Relaxed structures: amorphous Al50La31Ti19 oxide

A learned potential made each cell by melting and quenching, and DFT then relaxed it at 0 K.

A cell of the glass, with its volume free (Al20La12O62Ti7), relaxed in r2SCAN+rVV10:
101
Lattice="10.9841 0 0 0 10.9841 0 0 0 10.9841" pbc="T T T"
O 5.365 1.99 0.045
O 2.666 2.729 0.097
Al 2.653 4.495 0.106
O 7.419 9.192 0.077
O 10.839 1.503 0.256
Al 1.555 9.464 0.425
Al 10.17 3.132 0.503
La 8.79 0.025 0.555
O 10.797 9.366 0.72
O 2.294 0.033 0.762
O 5.861 6.827 0.773
O 2.628 8.14 0.848
Ti 5.88 8.641 0.827
Ti 1.544 1.743 1.043
O 0.587 3.783 1.336
Al 10.537 7.718 1.374
O 8.825 2.954 1.627
Al 5.627 2.155 1.742
O 2.564 5.223 1.795
La 7.855 5.49 1.798
O 8.938 7.641 1.982
Al 2.703 6.969 2.102
O 7.055 1.124 2.294
O 5.963 3.786 2.32
O 5.459 9.757 2.285
O 0.866 7.006 2.426
O 4.222 1.664 2.641
Al 0.782 5.095 2.595
O 9.803 0.726 2.915
O 1.539 1.581 2.923
O 10.027 5.226 2.955
Ti 8.707 2.118 3.306
Al 6.547 10.712 3.322
O 3.673 7.484 3.449
O 1.085 9.788 3.376
La 3.445 10.599 3.411
Al 8.294 8.067 3.522
Al 0.412 0.395 3.57
O 6.846 7.077 3.566
O 7.917 9.745 3.664
La 3.289 3.386 4.012
Al 6.24 4.008 4.022
O 7.956 4.104 4.118
Al 5.205 6.993 4.241
O 1.436 4.965 4.298
Al 9.626 4.585 4.51
O 10.092 2.857 4.637
O 5.129 5.244 4.561
O 9.637 8.062 4.648
La 0.894 7.837 4.745
O 5.48 10.963 4.711
O 7.862 1.251 4.765
O 5.585 2.784 5.059
O 0.35 0.513 5.361
O 3.048 1.465 5.427
O 2.685 9.498 5.595
Ti 6.369 1.242 5.795
La 9.095 10.021 5.792
O 10.021 5.587 5.862
O 5.174 7.645 5.865
Al 10.661 2.016 6.096
Al 3.747 8.401 6.524
Al 1.473 10.486 6.455
O 3.364 3.949 6.61
La 1.339 5.144 6.828
O 0.239 9.27 6.798
O 0.963 2.85 6.915
O 7.215 10.715 6.901
Ti 2.787 2.148 7.036
O 2.626 7.087 7.018
O 9.447 1.341 7.128
La 5.559 5 7.07
Al 9.148 6.258 7.256
O 6.683 2.188 7.382
O 8.592 7.936 7.481
O 2.043 0.5 7.752
O 8.057 4.994 7.768
O 4.216 9.231 7.98
Ti 8.055 0.96 8.264
O 10.612 6.273 8.29
O 4.141 1.999 8.385
La 6.557 8.964 8.551
O 5.551 6.689 8.804
La 10.475 8.69 9.001
O 6.263 0.34 9.208
O 6.04 4.06 9.174
O 8.937 10.535 9.181
Ti 5.796 2.184 9.301
Al 8.034 4.134 9.342
La 3.27 7.342 9.498
La 3.587 10.964 9.523
O 7.968 2.317 9.605
O 1.696 9.258 9.656
O 1.617 5.186 9.796
Al 10.894 5.515 9.859
O 9.82 4.131 10.07
Al 5.793 5.64 10.273
O 4.088 5.297 10.541
O 4.798 9.069 10.46
O 7.532 5.29 10.586
O 10.557 6.858 10.866

A cell of the glass, with its volume free (Al18La12O61Ti8), relaxed in r2SCAN+rVV10:
99
Lattice="11.0054 0 0 0 11.0054 0 0 0 11.0054" pbc="T T T"
O 3.466 7.133 0.017
Al 0.833 0.99 0.258
O 8.129 7.261 0.321
Al 4.131 5.522 0.369
O 2.878 9.774 0.39
O 2.058 2.205 0.576
O 8.726 0.09 0.849
Al 4.055 8.536 0.933
O 5.822 0.245 0.976
O 5.747 8.271 1.1
O 0.425 4.537 1.44
O 7.503 4.263 1.741
O 0.674 10.996 1.69
Ti 0.577 6.336 1.775
Al 1.861 9.71 2.039
O 4.415 5.359 2.063
La 6.677 6.485 2.221
O 0.997 8.172 2.304
O 9.898 6.427 2.518
Al 6.327 0.273 2.642
O 3.545 8.823 2.588
La 9.6 0.135 2.975
O 7 1.785 3.229
La 1.028 3.216 3.205
Al 7.882 3.319 3.223
O 1.883 5.797 3.151
O 7.423 10.014 3.161
O 9.551 2.867 3.558
Ti 3.625 5.392 3.711
O 4.971 0.176 3.767
O 2.122 10.321 3.834
Al 3.844 9.904 3.958
Ti 9.519 7.227 4.095
O 9.78 8.968 4.097
O 3.515 3.691 4.235
O 5.264 6.328 4.279
O 0.277 1.154 4.485
O 7.04 4.219 4.461
O 7.776 6.948 4.469
La 1.497 7.982 4.722
La 5.197 2.189 5.04
O 3.99 8.868 5.328
La 7.371 9.305 5.444
Ti 1.471 0.262 5.513
O 0.902 3.796 5.474
Al 6.729 5.621 5.539
O 3.059 6.33 5.455
O 10.489 6.682 5.581
Al 4.554 7.271 5.628
O 3.164 0.966 5.899
La 10.052 2.651 6.064
O 0.9 9.638 6.159
O 8.72 0.291 6.379
O 6.085 7.362 6.455
O 5.433 4.796 6.59
O 8.117 5.52 6.805
O 7.063 2.424 6.927
La 2.613 4.496 6.926
Al 9.335 6.844 6.938
O 6.095 10.74 6.908
O 8.881 8.508 6.988
O 0.97 1.092 7.148
O 4.366 2.554 7.448
Ti 7.505 0.812 7.631
Al 2.818 1.411 7.689
Al 5.846 3.492 7.683
La 10.507 10.129 8.027
O 9.823 3.537 8.167
O 3.707 6.453 8.273
Al 8.599 4.728 8.449
Al 5.147 10.443 8.393
O 1.245 5.63 8.458
O 9.498 6.357 8.632
O 3.443 10.915 8.597
La 5.903 6.745 8.696
O 2.273 2.688 8.858
O 6.877 4.282 8.872
O 8.769 0.582 9.031
O 1.823 8.49 8.979
O 5.59 8.958 9.177
O 6.142 0.617 9.252
Ti 2.287 6.78 9.378
Al 2.347 9.993 9.719
O 0.942 10.989 9.837
O 9.595 8.84 9.864
La 0.281 4.067 10.103
Ti 9.63 7.165 10.337
Al 3.114 2.95 10.406
O 8.83 4.765 10.366
O 2.849 4.709 10.538
Al 8.927 1.311 10.637
O 4.816 2.789 10.656
Al 5.894 1.47 10.763
O 7.474 2.313 10.83
Ti 7.231 4.176 10.931
O 5.844 5.516 10.902
O 0.381 6.661 10.911
La 7.338 9.492 10.926
O 10.44 2.033 10.996

A cell of the glass, with its volume free (Al20La12O62Ti7), relaxed in r2SCAN+rVV10:
101
Lattice="11.0304 0 0 0 11.0304 0 0 0 11.0304" pbc="T T T"
Ti 10.303 8.935 0.021
Al 7.069 5.535 0.231
Al 10.241 3.585 0.29
O 3.077 8.272 0.281
O 3.482 10.998 0.435
Al 7.512 8.915 0.515
Al 10.907 0.559 0.644
O 0.743 9.92 0.619
Al 3.687 6.704 0.782
O 7.661 7.118 0.889
Ti 2.793 2.09 0.987
O 10.316 6.879 1.048
O 2.777 3.906 1.12
Al 2.451 9.689 1.135
O 5.345 6.258 1.183
O 6.781 2.152 1.281
O 1.235 1.388 1.501
O 9.077 9.123 1.472
O 6.096 8.924 1.638
La 5.69 0.163 1.992
O 10.301 3.629 2.006
O 7.621 5.011 2.095
O 9.967 0.54 2.169
La 5.283 3.853 2.216
Al 6.282 7.309 2.234
O 4.046 1.868 2.252
Ti 8.883 6.338 2.267
O 3.047 6.455 2.478
La 1.123 4.962 2.603
O 2.137 9.794 2.86
Ti 9.157 10.143 3.014
La 8.441 2.406 3.143
O 7.88 7.555 3.316
O 7.709 10.938 3.617
O 9.984 5.969 3.712
O 5.552 6.791 3.797
La 0.846 0.969 3.92
O 1.812 3.164 4.007
O 6.129 2.353 4.079
Al 3.75 6.469 4.181
O 10.242 9.685 4.364
O 4.902 10.637 4.409
O 4.239 4.763 4.678
La 1.437 8.675 4.665
O 1.812 6.052 4.814
Al 6.936 7.323 4.775
O 9.835 1.395 4.888
O 8.236 3.889 4.86
Al 5.356 1.135 5.083
Al 9.121 5.328 5.11
O 3.673 8.003 5.126
Ti 3.045 3.488 5.283
Al 4.869 9.26 5.515
O 6.55 8.696 5.703
O 1.697 10.808 5.702
O 4.042 2.117 5.77
O 7.766 6.233 5.848
La 6.341 3.841 6.234
La 8.879 10.941 6.242
O 10.392 5.069 6.294
Al 1.119 5.386 6.291
O 6.421 0.963 6.508
O 2.081 3.987 6.753
O 9.587 8.461 7.101
O 4.603 9.725 7.203
O 1.188 8.843 7.342
Al 1.354 10.645 7.413
O 1.325 6.346 7.74
O 10.912 0.476 7.791
Al 9.569 4.444 7.822
Al 5.805 10.872 7.756
O 7.927 3.879 7.865
La 7.378 7.616 7.947
Ti 10.915 7.666 7.946
O 4.978 6.842 7.973
O 7.292 10.015 8.194
O 4.899 4.016 8.355
O 10.703 3.307 8.45
O 9.675 6.099 8.582
La 3.226 8.101 8.598
O 2.472 10.597 8.764
O 8.532 1.159 8.852
Al 10.23 1.669 8.885
O 5.146 0.713 9.127
La 2.401 4.112 9.139
Al 5.198 5.529 9.242
Al 8.269 10.549 9.624
O 6.777 6.228 9.663
Al 3.529 0.489 9.755
La 6.671 2.476 9.779
O 0.136 7.776 9.819
O 8.589 8.657 10.036
O 2.917 2.106 10.097
O 3.62 5.949 10.136
Ti 10.254 6.045 10.387
O 9.938 10.652 10.39
O 10.51 2.004 10.658
O 0.463 4.791 10.725
O 8.912 4.738 10.825
O 5.884 4.247 10.88
O 7.161 10.592 10.997

A cell of the glass, with its volume free (Al20La12O62Ti7), relaxed in r2SCAN+rVV10:
101
Lattice="10.8864 0 0 0 10.8864 0 0 0 10.8864" pbc="T T T"
O 1.49 6.906 0.168
La 5.335 1.09 0.272
O 3.011 9.73 0.323
O 1.138 1.174 0.448
La 9.57 1.445 0.521
Al 8.742 5.703 0.5
O 0.253 9.256 0.531
La 6.959 8.505 0.562
O 3.521 2.616 0.684
O 9.316 7.436 0.765
Al 0.957 5.364 0.907
Al 1.52 10.435 0.94
O 6.868 6.015 0.965
O 4.572 7.471 0.959
Al 1.677 2.77 1.103
Al 3.828 4.323 1.106
Al 6.75 4.008 1.476
Al 4.01 9.014 1.545
O 5.451 10.022 1.639
O 8.53 4.283 1.705
O 2.278 4.527 1.867
O 6.515 2.306 2.028
Al 5.477 6.44 2.058
Ti 9.921 8.993 2.101
O 0.142 2.795 2.201
O 5.152 4.709 2.252
O 9.783 10.752 2.336
O 10.767 5.534 2.39
O 8.302 8.531 2.72
O 1.609 10.502 2.734
Al 9.844 3.951 2.988
O 3.371 8.459 3.047
O 6.039 7.548 3.227
O 0.366 8.16 3.265
Al 1.87 9.029 3.649
Ti 6.07 1.607 3.688
O 4.411 0.875 3.775
O 8.98 2.574 3.947
Al 10.876 6.456 3.937
La 0.076 0.994 4.064
Al 7.697 7.534 4.074
O 6.989 0.175 4.221
La 5.051 9.382 4.483
O 2.02 2.265 4.694
O 10.149 4.783 4.679
O 7.253 5.899 4.744
O 9.435 7.134 4.774
O 5.559 2.77 4.97
O 1.379 6.428 5.156
Ti 3.648 1.914 5.318
O 7.239 8.68 5.33
O 2.332 9.203 5.339
O 9.559 10.333 5.313
Al 8.758 2.596 5.701
Al 8.75 5.594 5.666
Ti 7.855 10.526 5.849
La 5.483 4.891 5.915
O 4.502 7.325 6.094
La 1.142 4.1 6.193
O 10.391 2.195 6.285
O 8.081 4.057 6.393
Ti 2.656 7.099 6.372
O 3.526 0.525 6.506
O 3.554 3.413 6.454
O 7.816 1.37 6.614
O 5.904 10.237 6.63
La 10.359 8.582 6.767
Al 2.414 9.976 6.99
O 8.638 6.63 7.166
O 0.874 10.748 7.193
O 2.756 5.706 7.523
La 6.588 7.934 7.525
O 1.836 8.212 7.571
O 8.324 9.591 7.597
Al 0.1 1.319 7.749
O 10.607 4.971 7.973
Ti 4.975 10.856 8.036
O 5.703 4.767 8.211
O 1.099 2.708 8.323
O 3.644 9.672 8.328
La 7.529 3.119 8.644
Al 9.454 6.119 8.689
O 4.929 1.663 8.809
O 9.772 0.688 8.868
La 3.46 3.524 8.872
O 10.227 7.698 8.988
Ti 8.191 10.675 9.186
O 6.198 10.06 9.285
Al 0.075 3.928 9.378
O 5.73 7.222 9.52
O 7.991 5.627 9.657
La 3.293 7.529 9.705
O 9.505 3.11 9.832
Al 6.01 5.473 9.916
O 7.472 1.293 10.108
O 4.143 5.215 10.471
O 10.346 5.494 10.548
O 1.342 3.925 10.612
Al 10.794 7.667 10.638
O 6.275 3.766 10.674
O 8.627 9.909 10.709

A cell of the glass, with its volume free (Al18La12O61Ti8), relaxed in r2SCAN+rVV10:
99
Lattice="11.0672 0 0 0 11.0672 0 0 0 11.0672" pbc="T T T"
Al 2.393 4.139 0.05
Ti 10.865 7.877 0.062
O 0.764 3.48 0.166
O 5.285 5.441 0.322
O 9.191 2.543 0.502
La 3.737 7.049 0.57
Al 10.893 2.121 0.726
La 7.405 6.792 1.039
La 8.518 0.127 1.174
O 6.455 2.78 1.312
O 9.47 5.345 1.258
O 5.578 8.169 1.256
O 2.477 4.984 1.644
O 4.165 1.097 1.67
O 1.727 10.631 1.655
Ti 8.311 3.901 1.769
O 0.22 7.582 1.797
O 10.252 10.054 2.256
O 10.963 1.591 2.366
Al 5.32 2.209 2.51
O 6.785 10.284 2.59
Al 3.148 11.028 2.608
O 7.178 5.056 2.729
La 0.107 5.256 2.699
Al 5.58 9.029 2.754
Al 0.544 0.014 3.053
O 9.535 3.632 3.138
O 8.63 7.916 3.071
O 3.968 9.591 3.164
O 8.307 1.225 3.295
Ti 3.16 4.701 3.336
O 4.56 3.543 3.394
Ti 10.391 8.546 3.381
O 3.776 6.323 3.797
O 2.227 0.776 3.867
Al 9.755 2.015 3.902
Al 7.048 0.268 3.978
O 5.651 1.296 3.989
O 6.143 7.953 4.033
O 0.901 9.544 4.147
O 1.685 4.148 4.17
O 0.032 6.955 4.284
O 10.747 0.681 4.569
La 6.054 5.651 4.633
Al 7.801 8.46 4.637
La 2.769 8.331 4.993
O 9.483 9.042 5.073
O 7.185 10.188 5.31
La 3.848 1.809 5.437
O 9.178 2.547 5.553
Ti 1.056 0.471 5.758
Al 0.044 6.488 5.944
O 7.649 7.232 5.98
O 3.537 4.041 6.114
O 10.634 4.803 6.083
O 1.778 6.187 6.186
O 2.714 10.745 6.206
O 1.438 2.17 6.251
Ti 1.663 4.192 6.305
O 7.323 4.602 6.435
Ti 9.084 3.872 6.68
Al 10.101 9.225 6.683
O 10.964 7.782 7.118
O 3.536 8.194 7.127
Al 7.106 10.31 7.062
O 11.037 10.683 7.101
Ti 7.402 6.277 7.496
O 4.555 1.705 7.636
O 5.413 6.178 7.573
O 5.717 9.524 7.711
O 8.638 9.495 7.714
O 7.266 0.852 7.756
O 1.691 4.343 8.056
O 8.96 5.691 8.115
Al 5.132 7.864 8.204
O 9.483 3.01 8.267
La 4.202 4.198 8.388
La 3.616 10.424 8.368
La 1.895 6.96 8.482
La 9.561 0.783 8.642
Al 5.968 1.562 8.72
O 6.942 7.624 8.961
O 6.107 3.189 9.385
Al 8.124 8.884 9.387
O 3.985 8.096 9.577
O 5.245 0.598 9.991
La 9.813 4.596 10
O 2.865 5.461 10.048
O 8.176 10.499 10.07
O 2.621 0.352 10.292
O 0.29 6.435 10.251
O 0.949 9.084 10.329
O 9.073 8.06 10.66
O 10.925 0.661 10.766
O 3.693 3.004 10.777
Al 3.963 1.279 10.954
Al 6.086 3.913 11.009
O 7.679 4.656 11.009
Al 1.248 10.674 11.042

A cell of the glass, with its volume free (Al20La12O62Ti7), relaxed in r2SCAN+rVV10:
101
Lattice="10.9999 0 0 0 10.9999 0 0 0 10.9999" pbc="T T T"
O 7.204 2.652 0.114
O 0.754 5.24 0.326
Ti 2.951 8.735 0.43
Al 6.038 7.26 0.459
La 5.192 1.234 0.631
Al 9.256 9.773 0.605
O 10.816 10.585 0.707
O 0.755 2.184 1.035
O 6.413 9.016 0.962
O 4.228 3.489 1.061
O 3.818 10.296 1.237
La 10.83 7.246 1.389
O 9.324 4.816 1.652
La 6.919 4.221 1.788
Al 0.417 0.707 1.922
La 1.996 3.987 1.869
O 6.887 6.658 1.958
O 2.178 8.13 1.988
O 8.788 9.323 2.228
O 6.692 0.241 2.564
Al 6.984 9.492 2.593
O 1.789 10.987 2.811
O 0.999 5.965 3.128
Ti 3.701 10.189 3.083
O 5.819 2.791 3.261
O 5.183 8.95 3.306
O 10.503 0.627 3.381
Al 9.637 4.826 3.398
Al 7.486 6.86 3.556
Ti 2.05 7.283 3.721
O 0.142 8.586 3.692
O 10.856 3.665 3.843
O 3.711 6.523 3.782
O 9.218 6.556 3.794
O 4.345 0.597 3.925
Al 6.024 1.167 3.871
O 2.615 3.601 4.135
O 8.218 4.028 4.114
O 7.516 8.537 4.163
Ti 0.702 10.266 4.194
O 2.67 9.197 4.298
Al 5.008 7.609 4.46
O 6.209 6.241 4.58
Ti 9.379 8.52 4.567
La 4.667 4.324 4.683
La 9.345 1.87 4.947
Al 1.131 3.489 5.006
O 9.872 10.215 5.279
O 6.974 1.083 5.371
O 0.798 1.896 5.617
O 1.868 7.346 5.684
O 4.48 8.174 6.016
O 1.333 10.168 5.995
Al 2.793 8.903 6.08
O 9.54 7.956 6.256
O 5.761 3.266 6.531
O 1.246 4.568 6.455
La 7.685 4.725 6.492
O 9.707 3.589 6.673
Al 2.246 6.018 6.739
Al 0.947 0.686 6.804
O 3.834 5.274 6.791
Al 6.18 1.586 6.851
Al 10.043 9.633 7.045
O 4.71 0.867 7.424
O 7.023 6.605 7.426
O 10.355 0.435 7.562
Al 0.015 4.117 7.698
O 3.09 9.215 7.825
O 2.221 0.847 7.912
O 8.516 9.782 8.025
La 3.358 3.052 8.051
La 4.994 7.175 8.147
O 7.328 1.695 8.26
O 2.152 6.811 8.294
O 0.107 8.911 8.261
La 8.924 7.336 8.72
Ti 3.812 10.899 8.735
Ti 8.699 0.486 8.819
O 0.85 3.039 8.804
O 10.862 5.498 8.84
Al 1.68 8.52 8.879
O 8.176 4.36 9.032
Al 7.01 3.13 9.43
O 5.273 3.402 9.371
O 5.36 10.412 9.649
O 3.001 4.849 9.834
Al 1.499 5.89 9.789
O 6.745 7.84 9.788
La 0.971 0.89 9.935
O 9.666 1.551 9.854
O 3.497 1.308 9.962
O 2.362 9.87 9.997
Al 6.686 9.51 10.313
O 1.48 7.606 10.487
O 8.087 10.581 10.476
La 9.953 3.798 10.605
Al 4.511 4.442 10.606
O 9.478 8.191 10.809
O 4.304 7.72 10.934
O 5.773 5.553 10.969
